Relaxed structures from a DFT study of one Mg atom on free-standing monolayer 1T-HfS2 with two S vacancies, one in each face and as close as they can be

They can include metastable forms and reference structures, such as a clean host or a free molecule. Learned potentials proposed many of the starting structures, and made any amorphous part.

A slab (Hf16MgS30), relaxed in r2SCAN+rVV10:
47
Lattice="14.5334 0 0 -7.2667 12.5863 0 0 0 17" pbc="T T F"
S 4.664 2.684 6.685
S 2.737 5.758 6.745
S -2.757 8.885 6.749
S 8.149 8.856 6.739
S -4.589 12.06 6.679
S -0.893 12.098 6.726
S 0.816 2.565 6.758
S -0.949 5.744 6.8
S 9.989 5.742 6.81
S 6.382 5.778 6.848
S 0.897 8.919 6.775
S 8.235 2.629 6.862
S 11.826 2.583 6.885
S 4.54 8.987 6.859
S 2.785 12.06 6.904
Hf 2.822 1.677 7.891
Hf 8.228 10.89 8.059
Hf -2.69 10.999 8.1
Hf 6.413 1.605 8.243
Hf 0.915 4.76 8.197
Hf 2.68 7.82 8.208
Hf 9.991 7.821 8.235
Hf -0.925 7.867 8.197
Hf 0.843 11.014 8.215
Hf -0.951 1.726 8.31
Hf -2.757 4.78 8.299
Hf 4.559 4.755 8.259
Hf 6.338 7.855 8.272
Hf 9.976 1.573 8.355
Hf 8.186 4.734 8.352
Hf 4.336 10.892 8.466
S 4.44 0.539 9.613
S 2.708 3.57 9.571
S -0.968 9.981 9.629
S 6.436 10.084 9.598
S 8.139 0.508 9.731
S 11.927 0.496 9.703
S 6.335 3.665 9.73
S 0.888 6.807 9.663
S 4.525 6.822 9.706
S -2.716 6.862 9.712
S 8.179 6.868 9.733
S -4.579 10.108 9.677
S -0.842 3.656 9.753
S 10.007 3.685 9.769
S 2.619 9.909 9.802
Mg -5.168 12.55 10.322

A slab (Hf16MgS30), relaxed in r2SCAN+rVV10:
47
Lattice="14.5334 0 0 -7.2667 12.5863 0 0 0 17" pbc="T T F"
S 4.737 2.736 6.64
S 0.787 2.586 6.716
S -4.641 11.978 6.721
S -0.967 5.752 6.826
S 2.74 5.766 6.794
S -2.771 8.876 6.826
S 0.901 8.913 6.84
S -0.906 12.079 6.795
S 8.235 2.63 6.921
S 11.816 2.589 6.917
S 6.394 5.818 6.921
S 9.973 5.759 6.894
S 8.148 8.942 6.919
S 4.553 8.982 6.97
S 2.788 12.04 6.97
Hf 2.862 1.655 7.678
Hf 0.898 4.759 8.193
Hf -2.698 10.988 8.194
Hf 6.407 1.59 8.284
Hf -0.93 1.703 8.327
Hf 4.578 4.756 8.284
Hf 11.784 4.757 8.341
Hf 2.686 7.813 8.284
Hf 10.011 7.828 8.342
Hf -0.921 7.861 8.258
Hf -6.259 10.93 8.335
Hf 0.841 11.008 8.284
Hf 9.988 1.564 8.397
Hf 8.191 4.731 8.423
Hf 6.347 7.869 8.398
Hf 4.328 10.891 8.567
S 4.344 0.588 9.553
S 2.68 3.471 9.553
S 11.941 0.509 9.745
S 0.886 6.772 9.702
S -0.961 9.971 9.702
S 6.407 10.085 9.749
S 8.132 0.526 9.785
S -0.809 3.643 9.776
S 6.322 3.652 9.773
S 10.018 3.675 9.825
S -2.694 6.837 9.784
S 4.52 6.782 9.786
S 8.19 6.839 9.826
S -4.517 10.065 9.779
S 2.605 9.897 9.885
Mg 1.853 1.072 10.36

A slab (Hf16MgS30), relaxed in r2SCAN+rVV10:
47
Lattice="14.5334 0 0 -7.2667 12.5863 0 0 0 17" pbc="T T F"
S 11.72 2.608 6.733
S -0.927 5.757 6.749
S 8.116 8.85 6.733
S -2.747 8.909 6.749
S 0.906 2.574 6.762
S 4.578 2.645 6.788
S 9.942 5.743 6.757
S 2.756 5.76 6.767
S 0.917 8.923 6.768
S -4.587 12.088 6.762
S -0.903 12.098 6.767
S 8.152 2.619 6.866
S 6.342 5.754 6.866
S 4.563 8.976 6.872
S 2.786 12.053 6.871
Hf 2.828 1.636 8.114
Hf -0.994 1.794 8.087
Hf -6.213 10.831 8.087
Hf 0.907 4.758 8.188
Hf 11.762 4.774 8.203
Hf 2.685 7.825 8.218
Hf 10.013 7.803 8.203
Hf -0.925 7.859 8.168
Hf -2.694 10.996 8.188
Hf 0.851 11.003 8.219
Hf 6.375 1.561 8.324
Hf 9.934 1.591 8.28
Hf 4.537 4.744 8.324
Hf 8.172 4.72 8.34
Hf 6.343 7.811 8.28
Hf 4.346 10.903 8.425
S 0.877 6.805 9.646
S -0.937 9.947 9.646
S 4.457 0.516 9.655
S 8.176 0.501 9.739
S 11.927 0.542 9.674
S -0.889 3.633 9.656
S 2.673 3.606 9.655
S 10.024 3.677 9.714
S -2.708 6.83 9.667
S 4.52 6.834 9.739
S 8.194 6.846 9.714
S -4.567 10.003 9.656
S 6.43 10.061 9.674
S 6.349 3.668 9.767
S 2.655 9.926 9.8
Mg 7.015 12.443 10.268

A slab (Hf16MgS30), relaxed in r2SCAN+rVV10:
47
Lattice="14.5334 0 0 -7.2667 12.5863 0 0 0 17" pbc="T T F"
Mg 0.227 0.132 6.732
S 4.604 2.66 7.188
S 0.901 8.914 7.23
S 0.817 2.516 7.324
S 8.19 2.637 7.349
S 11.814 2.582 7.339
S -0.943 5.737 7.286
S 2.73 5.75 7.257
S 6.376 5.778 7.349
S 9.962 5.754 7.332
S -2.772 8.904 7.286
S 8.141 8.944 7.341
S 4.579 8.976 7.34
S -4.682 12.039 7.326
S -0.925 12.079 7.257
S 2.793 12.067 7.339
Hf 2.914 1.685 8.556
Hf 0.909 4.775 8.718
Hf 2.715 7.842 8.672
Hf -0.92 7.862 8.661
Hf -2.679 10.99 8.718
Hf 0.88 11.02 8.672
Hf 6.406 1.58 8.776
Hf 9.946 1.586 8.808
Hf 8.178 4.724 8.829
Hf 4.569 4.762 8.776
Hf 11.771 4.78 8.8
Hf 6.344 7.824 8.809
Hf 10.024 7.807 8.801
Hf 13.459 1.755 8.907
Hf 8.246 10.781 8.909
Hf 4.427 10.95 8.878
S 4.463 0.534 10.118
S 2.691 3.602 10.118
S 0.912 6.828 10.134
S -0.9 9.965 10.134
S 8.153 0.485 10.229
S 11.835 0.497 10.233
S 6.334 3.659 10.226
S 9.996 3.673 10.25
S -2.69 6.839 10.246
S 4.494 6.821 10.23
S 2.678 9.939 10.208
S 6.344 10.005 10.235
S -0.863 3.731 10.267
S 8.177 6.823 10.25
S -4.469 9.976 10.268
